Relaxed structures from a DFT study of an O vacancy holding one H in amorphous In-Ga-Zn oxide (In:Ga:Zn = 2:1:3)

They can include metastable forms and reference structures, such as a clean host or a free molecule. Learned potentials proposed many of the starting structures, and made any amorphous part.

A periodic cell (Ga12HIn24O89Zn36, charge +1), relaxed in HSE06:
162
Lattice="12.7144 0 0 0 12.7144 0 0 0 12.7144" pbc="T T T"
O 1.705 3.252 0.089
Zn 10.201 10.93 0.115
O 12.147 11.221 0.377
Zn 7.798 8.973 0.634
O 9.131 12.674 0.631
O 11.822 1.472 0.683
Zn 12.622 9.245 0.693
Zn 5.33 11.245 0.88
Zn 9.9 1.803 1.021
In 3.371 4.249 1.062
O 2.154 5.959 1.117
Zn 4.843 7.418 1.081
O 1.768 9.35 1.12
O 6.014 0.347 1.171
Zn 10.05 7.271 1.168
O 9.695 9.328 1.249
O 1.878 0.571 1.28
Ga 0.128 12.693 1.263
Zn 0.21 2.957 1.361
O 11.676 4.519 1.448
O 6.726 7.571 1.439
Ga 0.312 5.943 1.475
In 7.034 5.328 1.615
O 11.994 7.553 1.585
O 7.115 10.529 1.626
O 4.897 5.568 1.805
O 8.993 5.869 2.221
In 7.69 12.456 2.255
O 4.354 10.55 2.437
O 6.712 3.383 2.453
Zn 2.493 1.547 2.926
O 9.671 2.303 2.917
O 3.485 3.442 2.959
In 2.648 9.381 2.961
O 12.292 12.5 3.014
O 0.943 2.812 3.134
O 4.421 7.992 3.079
In 6.162 9.221 3.067
In 10.435 4.459 3.151
In 9.481 9.885 3.321
O 0.436 5.762 3.408
Zn 10.643 0.683 3.506
H 7.474 1.109 3.635
Zn 5.157 2.597 3.608
Ga 4.819 6.236 3.563
Zn 12.168 7.772 3.629
O 9.257 11.93 3.575
Ga 7.851 2.792 3.748
O 8.024 8.536 3.713
O 4.105 0.981 3.803
In 2.037 4.605 3.936
O 1.226 8.443 4.083
O 6.492 5.94 4.235
O 10.676 6.354 4.28
In 8.518 6.628 4.305
In 4.325 11.741 4.28
O 6.268 10.832 4.365
O 2.332 11.009 4.351
O 8.706 4.262 4.536
O 10.998 9.17 4.495
Zn 0.034 2.565 4.814
O 3.592 5.709 4.774
In 0.529 11.968 4.762
O 11.258 3.682 4.999
O 6.396 2.849 5.259
O 11.092 0.385 5.416
O 1.199 1.148 5.371
In 12.139 5.618 5.606
O 1.099 4.283 5.822
Zn 6.406 4.806 5.889
In 9.293 12.199 5.938
In 1.48 8.982 6.034
O 8.652 10.292 5.998
Ga 6.727 10.806 6.162
Zn 3.885 6.899 6.269
O 8.762 7.264 6.341
In 10.086 8.831 6.342
O 0.204 10.68 6.313
In 9.588 4.01 6.429
O 3.523 8.779 6.431
O 4.772 11.486 6.353
O 7.345 12.602 6.41
O 0.214 7.273 6.541
Zn 6.49 1.57 6.753
Ga 1.832 1.598 7.006
Zn 11.508 1.052 7.149
O 5.528 6.242 7.106
O 7.845 4.778 7.225
O 3.021 2.962 7.318
O 6.356 9.335 7.342
Ga 2.039 4.485 7.388
O 11.028 5.137 7.44
O 10.342 2.599 7.798
O 2.798 6.102 7.764
In 7.22 7.361 7.772
Ga 4.567 9.459 7.818
Ga 4.118 12.363 7.791
O 2.364 0.124 7.949
O 9.981 12.649 7.945
O 0.265 1.852 8.033
O 10.892 9.543 8.127
Ga 12.568 10.355 8.076
O 5.099 1.155 8.253
O 1.187 9.097 8.269
O 7.625 2.04 8.521
In 0.691 6.927 8.537
Zn 11.905 3.607 8.645
Ga 9.313 1.466 8.815
O 0.843 4.727 8.809
Zn 7.239 4.007 8.858
Zn 9.995 5.931 8.87
O 4.36 10.966 8.926
Zn 3.976 2.63 9.056
In 4.449 6.08 9.106
O 8.883 7.547 9.231
O 4.176 8.322 9.281
Zn 1.105 0.635 9.431
O 5.346 4.028 9.414
O 12.421 11.608 9.383
Zn 6.431 0.88 9.637
O 11.57 6.934 9.621
Zn 10.466 11.79 9.641
O 6.29 6.848 9.738
Zn 2.411 9.059 9.81
O 8.715 4.738 10.039
In 10.465 8.707 10.052
O 2.387 2.352 10.156
O 1.622 7.358 10.413
O 7.352 12.121 10.364
O 10.013 0.94 10.475
O 11.971 3.421 10.675
Zn 7.669 10.372 10.72
Zn 4.044 11.48 10.748
In 1.37 4.132 10.835
O 3.381 5.165 10.919
Zn 5.378 8.501 10.929
O 9.682 10.514 10.893
In 7.946 6.582 10.994
O 2.247 10.555 11.019
Zn 0.38 11.074 11.246
O 0.647 0.472 11.293
Zn 12.593 7.313 11.31
Zn 11.707 1.603 11.374
O 6.972 1.895 11.421
Zn 5.18 4.338 11.359
O 7.344 8.694 11.471
O 12.053 9.133 11.464
O 4.253 0.51 11.553
Zn 8.4 0.452 11.619
Zn 8.004 3.575 11.565
Zn 2.556 6.625 11.974
O 4.93 10.301 11.993
In 2.422 1.371 12.085
In 10.889 4.729 12.051
O 0.119 5.629 12.141
O 9.803 6.575 12.07
O 6.848 5.088 12.207
O 4.009 7.847 12.211
Ga 5.547 1.454 12.537
Zn 3.111 9.624 12.55
O 9.549 3.262 12.586
O 4.583 3.002 12.662

A periodic cell (Ga12HIn24O89Zn36, charge +1), relaxed in r2SCAN:
162
Lattice="12.7144 0 0 0 12.7144 0 0 0 12.7144" pbc="T T T"
O 1.749 3.264 0.129
Zn 10.189 10.982 0.097
O 12.144 11.217 0.33
O 9.121 0.012 0.553
O 11.893 1.464 0.644
Zn 7.744 9.182 0.589
Zn 12.605 9.265 0.691
Zn 9.964 1.798 0.927
Zn 5.209 11.226 0.981
O 5.805 0.345 1.108
In 3.441 4.19 1.132
O 2.292 5.972 1.136
O 1.759 9.261 1.094
O 1.978 0.501 1.226
Zn 4.64 7.377 1.159
Zn 10.087 7.423 1.155
O 9.643 9.408 1.239
Ga 0.211 12.666 1.186
O 6.582 7.785 1.337
Zn 0.224 2.966 1.378
O 11.723 4.548 1.433
In 7.149 5.76 1.435
Ga 0.41 5.952 1.53
O 12.032 7.555 1.597
O 7.063 10.636 1.714
O 5.089 5.471 1.861
In 7.592 12.666 2.121
O 9.02 5.985 2.225
O 4.274 10.458 2.526
O 9.995 2.24 2.841
O 12.446 12.355 2.937
Zn 2.494 1.411 2.951
O 3.654 3.251 2.985
In 2.569 9.255 2.971
O 0.987 2.707 3.128
In 10.435 4.465 3.109
O 4.368 7.863 3.105
In 6.087 9.208 3.077
O 7.091 1.764 3.17
Zn 10.83 0.535 3.378
O 0.559 5.623 3.408
In 9.302 10.048 3.356
O 9.193 12.119 3.407
Ga 4.895 6.137 3.62
Zn 12.052 7.852 3.613
Zn 5.242 2.144 3.664
O 7.969 8.539 3.658
O 3.981 0.759 3.963
In 2.131 4.405 3.996
O 1.158 8.29 4.072
Ga 8.609 2.201 4.166
O 10.706 6.348 4.241
O 6.572 5.952 4.312
In 8.579 6.71 4.378
O 10.907 9.238 4.377
O 8.662 4.094 4.465
O 6.167 10.718 4.498
O 2.218 10.792 4.517
In 4.211 11.531 4.477
Zn 12.668 2.43 4.776
O 3.685 5.564 4.834
In 0.485 11.967 4.843
O 11.294 3.701 4.962
H 6.847 3.106 5.157
O 11.317 0.406 5.328
O 1.304 1.148 5.332
In 12.229 5.619 5.545
O 5.99 3.015 5.607
O 8.754 10.597 5.785
In 9.091 12.699 5.759
O 1.129 4.232 5.854
Zn 6.279 5.009 6.049
In 1.473 9.02 5.988
Zn 3.812 6.904 6.231
Ga 6.846 10.787 6.208
O 8.822 7.493 6.344
In 10.145 9.114 6.317
O 12.713 10.572 6.288
In 9.601 4.006 6.39
O 3.529 8.766 6.386
O 0.208 7.305 6.531
O 4.609 11.306 6.539
O 7.134 12.595 6.553
Zn 6.376 1.57 6.936
Ga 1.842 1.618 6.997
Zn 11.489 1.069 7.119
O 5.493 6.402 7.147
O 7.876 4.919 7.207
O 3.049 2.962 7.356
Ga 2.045 4.474 7.425
O 11.049 5.166 7.382
O 6.44 9.395 7.411
Ga 4.586 9.567 7.74
O 9.917 0.004 7.842
O 10.357 2.653 7.825
O 2.779 6.12 7.751
In 7.272 7.428 7.789
Ga 4.051 12.355 7.917
O 2.288 0.102 7.953
O 0.253 1.88 8.007
Ga 12.572 10.375 8.096
O 10.841 9.656 8.211
O 5.012 1.167 8.35
O 1.214 9.148 8.261
O 7.591 2.103 8.549
In 0.714 6.956 8.517
Zn 11.906 3.637 8.64
Ga 9.295 1.509 8.79
Zn 7.269 4.081 8.836
O 0.832 4.747 8.826
Zn 10.053 5.969 8.804
O 4.368 10.969 9.046
Zn 3.966 2.695 9.121
In 4.432 6.169 9.112
O 8.925 7.554 9.225
O 4.21 8.381 9.238
Zn 1.043 0.639 9.406
O 5.375 4.08 9.385
O 12.4 11.665 9.364
Zn 10.405 11.764 9.495
O 11.6 6.944 9.642
Zn 6.382 0.906 9.677
O 6.308 6.89 9.752
Zn 2.465 9.118 9.777
O 8.759 4.758 10.026
In 10.472 8.716 10.102
O 2.348 2.399 10.153
O 7.399 12.156 10.263
O 10.044 0.969 10.426
O 1.679 7.399 10.387
Zn 7.673 10.412 10.646
O 11.966 3.454 10.703
Zn 4.027 11.506 10.832
In 1.367 4.168 10.859
O 3.401 5.179 10.877
Zn 5.396 8.537 10.917
O 9.691 10.565 10.876
In 7.992 6.627 10.952
O 2.228 10.567 11.041
Zn 0.353 11.073 11.208
O 0.652 0.469 11.282
Zn 11.73 1.605 11.328
Zn 5.205 4.41 11.325
Zn 12.666 7.346 11.309
O 4.272 0.616 11.371
O 7.019 1.91 11.42
O 7.363 8.763 11.441
Zn 8.448 0.458 11.529
Zn 8.046 3.589 11.519
O 12.076 9.142 11.461
In 2.422 1.386 12.048
Zn 2.566 6.61 11.95
In 10.918 4.786 12.071
O 9.816 6.645 12.093
O 4.902 10.304 12.061
O 6.89 5.144 12.168
O 0.206 5.676 12.169
O 4.04 7.814 12.184
Ga 5.532 1.47 12.451
Zn 3.092 9.577 12.53
O 4.693 3.078 12.651
O 9.517 3.367 12.678

A periodic cell (Ga12HIn24O89Zn36, charge +1), relaxed in HSE06:
162
Lattice="12.7144 0 0 0 12.7144 0 0 0 12.7144" pbc="T T T"
Zn 10.205 10.958 0.047
O 1.753 3.263 0.134
O 12.153 11.217 0.309
O 9.131 12.709 0.519
O 11.909 1.449 0.641
Zn 7.724 9.168 0.582
Zn 12.616 9.257 0.684
Zn 9.985 1.768 0.949
O 5.858 0.33 1.043
Zn 5.212 11.229 0.977
O 2.28 5.943 1.142
Zn 10.101 7.386 1.145
O 1.759 9.26 1.117
O 1.961 0.514 1.229
In 3.436 4.18 1.151
Zn 4.641 7.366 1.182
O 9.642 9.38 1.198
Ga 0.209 12.648 1.201
Zn 0.227 2.955 1.388
In 7.145 5.764 1.443
O 6.583 7.775 1.355
O 11.711 4.539 1.475
Ga 0.405 5.943 1.56
O 12.028 7.545 1.619
O 7.064 10.622 1.716
O 5.097 5.466 1.879
In 7.612 12.642 2.076
O 9 5.951 2.261
O 4.288 10.44 2.515
O 10.035 2.194 2.856
O 12.462 12.284 2.937
Zn 2.507 1.427 2.972
O 3.648 3.269 3.004
In 2.576 9.264 2.978
O 7.12 1.707 3.147
O 0.983 2.716 3.137
In 10.418 4.442 3.149
O 4.379 7.865 3.124
In 6.084 9.214 3.08
In 9.323 10.021 3.269
Zn 10.827 0.434 3.409
O 0.575 5.637 3.434
O 9.198 12.06 3.356
Ga 4.906 6.138 3.631
Zn 12.044 7.854 3.637
Zn 5.278 2.158 3.671
O 7.971 8.565 3.651
O 4.047 0.74 3.884
In 2.123 4.394 4.028
Ga 8.634 2.116 4.138
O 1.138 8.346 4.074
O 6.597 5.957 4.304
O 10.676 6.324 4.28
In 8.577 6.757 4.375
O 10.842 9.212 4.396
O 8.649 3.964 4.507
O 6.141 10.684 4.523
O 2.268 10.801 4.491
In 4.231 11.541 4.463
Zn 12.62 2.334 4.735
O 3.688 5.574 4.83
In 0.585 12.011 4.833
O 11.307 3.714 4.972
H 6.909 3.162 5.144
O 11.51 0.561 5.277
O 1.455 1.17 5.278
In 12.242 5.601 5.55
O 6.041 3.028 5.561
In 8.982 0.027 5.792
O 1.147 4.241 5.879
O 8.695 10.663 5.851
Zn 6.314 5.035 6.045
In 1.471 9.01 5.995
Ga 6.779 10.808 6.241
Zn 3.811 6.89 6.256
O 8.752 7.526 6.345
In 10.033 9.156 6.305
O 0.079 10.622 6.269
In 9.623 4.026 6.391
O 3.505 8.754 6.423
O 0.291 7.252 6.524
O 4.594 11.307 6.535
O 7.049 12.612 6.595
Zn 6.338 1.615 6.935
Ga 1.863 1.647 6.967
Zn 11.474 1.086 7.109
O 7.897 4.906 7.198
O 5.508 6.406 7.159
O 3.059 2.984 7.373
Ga 2.05 4.487 7.445
O 11.051 5.18 7.39
O 6.41 9.412 7.453
O 9.908 0.032 7.807
O 10.359 2.671 7.818
O 2.802 6.112 7.788
In 7.243 7.462 7.817
Ga 4.554 9.562 7.765
O 2.299 0.14 7.939
Ga 4.047 12.361 7.908
O 0.266 1.896 7.967
O 10.844 9.659 8.145
Ga 12.569 10.389 8.056
O 1.18 9.138 8.265
O 5.001 1.171 8.361
O 7.596 2.118 8.528
In 0.714 6.954 8.523
Zn 11.924 3.644 8.635
Ga 9.295 1.535 8.774
Zn 7.263 4.097 8.832
O 0.841 4.76 8.846
Zn 10.034 5.97 8.812
O 4.316 10.974 9.039
Zn 3.958 2.701 9.133
In 4.443 6.168 9.128
O 8.918 7.577 9.233
O 4.199 8.375 9.264
O 12.388 11.657 9.34
Zn 1.056 0.678 9.379
O 5.372 4.091 9.402
Zn 10.409 11.8 9.475
Zn 6.41 0.906 9.645
O 11.588 6.965 9.614
O 6.312 6.887 9.758
Zn 2.436 9.102 9.78
O 8.737 4.771 10.023
In 10.495 8.743 10.035
O 2.339 2.416 10.171
O 7.386 12.151 10.271
O 10.036 0.973 10.397
O 1.643 7.392 10.404
Zn 7.692 10.401 10.614
O 11.971 3.459 10.709
O 9.696 10.562 10.823
Zn 4.003 11.506 10.834
In 1.367 4.173 10.873
O 3.399 5.187 10.887
Zn 5.376 8.543 10.944
In 7.997 6.631 10.952
O 2.211 10.551 11.048
O 0.645 0.477 11.243
Zn 0.349 11.088 11.188
Zn 11.723 1.611 11.326
Zn 5.205 4.417 11.343
Zn 12.62 7.317 11.3
O 4.223 0.619 11.401
O 7.001 1.926 11.396
O 7.352 8.762 11.435
Zn 8.433 0.479 11.515
Zn 8.051 3.603 11.537
O 12.03 9.118 11.475
Zn 2.561 6.61 11.959
In 2.384 1.385 12.053
In 10.928 4.75 12.112
O 9.794 6.567 12.122
O 4.88 10.309 12.06
O 6.903 5.157 12.184
O 0.186 5.661 12.19
O 4.028 7.816 12.216
Ga 5.515 1.478 12.427
Zn 3.077 9.578 12.537
O 9.542 3.31 12.65
O 4.713 3.095 12.682

A periodic cell (Ga12HIn24O89Zn36, charge +1), relaxed in r2SCAN:
162
Lattice="12.7144 0 0 0 12.7144 0 0 0 12.7144" pbc="T T T"
O 1.771 3.251 0.108
Zn 10.202 10.952 0.085
O 12.156 11.21 0.329
O 11.941 1.476 0.598
Zn 7.732 9.192 0.574
O 9.131 12.705 0.557
Zn 10.025 1.756 0.708
Zn 12.626 9.255 0.663
Zn 5.233 11.232 0.977
O 5.818 0.357 1.126
In 3.456 4.195 1.099
O 2.294 5.971 1.103
Zn 4.629 7.395 1.136
Zn 10.087 7.434 1.122
O 1.779 9.261 1.064
O 1.976 0.479 1.226
O 9.631 9.411 1.239
Ga 0.201 12.667 1.194
O 6.57 7.805 1.331
Zn 0.246 2.983 1.359
O 11.725 4.546 1.418
In 7.137 5.777 1.423
Ga 0.414 5.957 1.509
O 12.037 7.558 1.565
O 7.091 10.649 1.73
O 5.076 5.489 1.821
In 7.591 12.699 2.147
O 9.025 6.002 2.174
O 4.279 10.47 2.514
O 9.93 2.276 2.647
H 8.952 2.26 2.756
Zn 2.538 1.409 2.917
In 2.568 9.27 2.949
O 12.352 12.443 2.933
O 3.674 3.257 2.954
O 7.18 1.87 3.13
O 1.018 2.697 3.102
In 10.41 4.49 3.081
O 4.351 7.871 3.082
In 6.083 9.206 3.072
Zn 10.725 0.613 3.414
O 0.584 5.623 3.381
In 9.254 10.073 3.358
O 9.13 12.165 3.479
Ga 4.885 6.143 3.589
Zn 12.021 7.901 3.575
Zn 5.249 2.228 3.748
O 7.96 8.527 3.668
O 4.016 0.784 3.961
In 2.148 4.402 3.954
O 1.129 8.323 4.034
O 6.563 5.936 4.249
O 10.731 6.385 4.193
O 10.902 9.303 4.349
In 8.576 6.677 4.361
O 8.694 4.232 4.457
O 6.167 10.731 4.48
O 2.198 10.82 4.477
In 4.204 11.544 4.46
Zn 0.007 2.471 4.769
Ga 7.919 2.456 4.754
O 3.683 5.552 4.797
In 0.418 11.95 4.799
O 11.303 3.69 4.888
O 11.202 0.407 5.335
O 1.25 1.109 5.332
O 6.184 2.91 5.506
In 12.253 5.63 5.478
O 1.13 4.206 5.814
O 8.739 10.58 5.782
In 9.05 12.691 5.795
Zn 6.348 4.862 5.952
In 1.481 9.018 5.959
Zn 3.854 6.869 6.209
Ga 6.835 10.748 6.197
O 8.857 7.471 6.314
In 10.146 9.111 6.292
O 12.712 10.571 6.271
In 9.66 3.991 6.372
O 3.534 8.729 6.35
O 0.243 7.292 6.495
O 4.586 11.265 6.52
O 7.103 12.551 6.593
Zn 6.358 1.567 6.939
Ga 1.845 1.573 6.981
Zn 11.489 1.061 7.113
O 5.526 6.285 7.078
O 7.924 4.927 7.194
O 3.049 2.924 7.326
O 11.1 5.162 7.339
Ga 2.053 4.444 7.385
O 6.431 9.326 7.359
O 2.795 6.086 7.714
In 7.284 7.347 7.727
Ga 4.588 9.53 7.709
O 10.385 2.655 7.847
O 9.913 0.006 7.856
O 2.308 0.065 7.937
Ga 4.073 12.32 7.909
O 0.266 1.846 7.999
Ga 12.578 10.36 8.079
O 1.228 9.14 8.231
O 10.848 9.643 8.191
O 5.014 1.139 8.355
In 0.734 6.936 8.481
O 7.601 2.089 8.567
Zn 11.937 3.629 8.628
Zn 10.069 5.967 8.745
Ga 9.31 1.516 8.806
Zn 7.286 4.072 8.8
O 0.858 4.726 8.801
O 4.41 10.935 9.033
Zn 3.97 2.675 9.1
In 4.456 6.122 9.059
O 8.935 7.538 9.187
O 4.214 8.341 9.199
Zn 1.07 0.598 9.386
O 5.389 4.05 9.365
O 12.407 11.647 9.351
Zn 10.413 11.745 9.487
O 11.618 6.93 9.605
Zn 6.396 0.894 9.675
O 6.32 6.859 9.706
Zn 2.479 9.1 9.75
O 8.775 4.748 10.002
O 2.363 2.374 10.141
In 10.477 8.691 10.081
O 7.385 12.124 10.267
O 10.057 0.953 10.441
O 1.686 7.384 10.353
Zn 7.676 10.378 10.625
O 11.993 3.446 10.685
In 1.392 4.154 10.837
Zn 4.066 11.486 10.815
O 3.414 5.165 10.85
In 8.008 6.614 10.916
Zn 5.405 8.497 10.873
O 9.693 10.543 10.863
O 2.254 10.554 11.009
Zn 0.374 11.051 11.196
O 0.682 0.436 11.259
Zn 11.789 1.588 11.263
Zn 5.223 4.407 11.301
Zn 12.678 7.338 11.275
O 4.288 0.592 11.39
O 7.041 1.887 11.426
O 7.362 8.733 11.426
O 12.091 9.139 11.434
Zn 8.443 0.407 11.523
Zn 8.042 3.586 11.484
Zn 2.577 6.601 11.915
In 2.434 1.363 12.042
In 10.931 4.796 12.037
O 9.846 6.671 12.044
O 6.901 5.151 12.149
O 0.213 5.669 12.145
O 4.048 7.808 12.146
O 4.931 10.296 12.064
Ga 5.547 1.468 12.454
Zn 3.117 9.577 12.506
O 4.713 3.078 12.629
O 9.522 3.391 12.636

A periodic cell (Ga12HIn24O89Zn36, charge +1), relaxed in HSE06:
162
Lattice="12.7144 0 0 0 12.7144 0 0 0 12.7144" pbc="T T T"
O 1.784 3.25 0.102
Zn 10.209 10.94 0.06
O 12.16 11.212 0.326
O 9.134 12.702 0.536
O 11.953 1.477 0.593
Zn 7.714 9.192 0.574
Zn 10.039 1.743 0.733
Zn 12.633 9.251 0.666
Zn 5.233 11.245 0.983
O 5.851 0.359 1.094
In 3.463 4.19 1.1
O 2.289 5.942 1.111
Zn 10.095 7.42 1.114
O 1.777 9.266 1.088
O 1.962 0.49 1.212
Zn 4.637 7.395 1.151
O 9.625 9.404 1.221
Ga 0.195 12.666 1.2
O 6.574 7.803 1.345
Zn 0.261 2.982 1.359
O 11.725 4.542 1.45
In 7.14 5.789 1.416
Ga 0.412 5.955 1.525
O 12.035 7.554 1.581
O 7.087 10.651 1.737
O 5.091 5.494 1.828
In 7.605 12.697 2.121
O 9.011 5.989 2.196
O 4.285 10.468 2.516
O 9.936 2.261 2.659
H 8.962 2.245 2.762
Zn 2.554 1.422 2.895
O 12.36 12.445 2.938
O 3.682 3.281 2.955
In 2.572 9.289 2.958
O 7.193 1.851 3.111
O 1.05 2.724 3.098
In 10.403 4.485 3.104
O 4.368 7.882 3.094
In 6.082 9.22 3.076
In 9.26 10.066 3.318
Zn 10.713 0.579 3.442
O 0.596 5.641 3.396
O 9.124 12.132 3.449
Ga 4.909 6.156 3.589
Zn 12.022 7.903 3.592
Zn 5.26 2.229 3.742
O 7.961 8.546 3.663
O 4.03 0.78 3.932
In 2.167 4.432 3.951
O 1.125 8.364 4.039
O 6.587 5.939 4.246
O 10.72 6.368 4.219
In 8.577 6.704 4.352
O 10.86 9.282 4.361
O 2.213 10.846 4.444
O 8.707 4.177 4.472
O 6.13 10.705 4.505
In 4.203 11.555 4.46
Ga 7.926 2.417 4.739
Zn 0.047 2.501 4.755
O 3.697 5.574 4.785
In 0.438 11.955 4.793
O 11.318 3.695 4.892
O 11.199 0.359 5.342
O 1.242 1.109 5.341
O 6.203 2.897 5.495
In 12.262 5.62 5.482
O 1.151 4.209 5.804
O 8.706 10.61 5.8
In 9.019 12.708 5.806
Zn 6.389 4.861 5.94
In 1.49 8.994 5.969
Zn 3.87 6.859 6.23
Ga 6.808 10.758 6.21
O 8.808 7.484 6.31
In 10.065 9.127 6.278
O 0.072 10.577 6.262
In 9.673 4.006 6.369
O 3.523 8.72 6.378
O 0.327 7.233 6.492
O 4.564 11.271 6.521
O 7.076 12.547 6.614
Zn 6.345 1.568 6.94
Ga 1.836 1.577 6.984
Zn 11.473 1.066 7.09
O 5.55 6.282 7.084
O 7.944 4.907 7.186
O 3.037 2.922 7.329
O 11.1 5.171 7.339
Ga 2.058 4.447 7.383
O 6.418 9.34 7.383
O 2.825 6.064 7.735
In 7.265 7.371 7.741
Ga 4.575 9.532 7.724
O 10.385 2.665 7.829
O 9.897 0.022 7.853
O 2.311 0.079 7.937
Ga 4.067 12.322 7.91
O 0.253 1.839 7.991
O 10.851 9.627 8.133
Ga 12.574 10.347 8.051
O 1.203 9.115 8.238
O 5.008 1.135 8.365
In 0.738 6.924 8.489
O 7.604 2.098 8.56
Zn 11.946 3.626 8.625
Ga 9.311 1.536 8.791
Zn 7.281 4.081 8.794
O 0.867 4.727 8.8
Zn 10.054 5.965 8.751
O 4.377 10.935 9.033
Zn 3.964 2.677 9.096
In 4.473 6.12 9.064
O 8.932 7.559 9.191
O 4.213 8.336 9.214
O 12.399 11.616 9.338
Zn 1.051 0.578 9.365
O 5.383 4.059 9.369
Zn 10.419 11.782 9.485
O 11.611 6.947 9.582
Zn 6.419 0.892 9.656
O 6.329 6.858 9.705
Zn 2.464 9.081 9.751
O 8.758 4.762 9.995
In 10.498 8.713 10.027
O 2.361 2.39 10.149
O 7.36 12.119 10.298
O 10.051 0.968 10.425
O 1.662 7.371 10.365
Zn 7.701 10.368 10.598
O 12.003 3.462 10.688
In 1.4 4.156 10.836
O 9.703 10.539 10.826
Zn 4.054 11.484 10.823
O 3.416 5.171 10.854
In 8.017 6.621 10.911
Zn 5.391 8.501 10.896
O 2.241 10.537 11.012
O 0.668 0.439 11.234
Zn 0.369 11.045 11.191
Zn 11.783 1.607 11.262
Zn 5.228 4.413 11.306
Zn 12.645 7.318 11.265
O 4.252 0.593 11.42
O 7.028 1.906 11.415
O 7.354 8.734 11.424
O 12.057 9.122 11.448
Zn 8.432 0.433 11.513
Zn 8.052 3.601 11.498
Zn 2.578 6.598 11.921
In 2.402 1.363 12.029
In 10.946 4.778 12.07
O 9.833 6.615 12.065
O 4.911 10.302 12.077
O 6.917 5.168 12.155
O 0.205 5.663 12.163
O 4.036 7.813 12.17
Ga 5.536 1.475 12.439
Zn 3.102 9.58 12.514
O 4.738 3.098 12.647
O 9.551 3.359 12.61
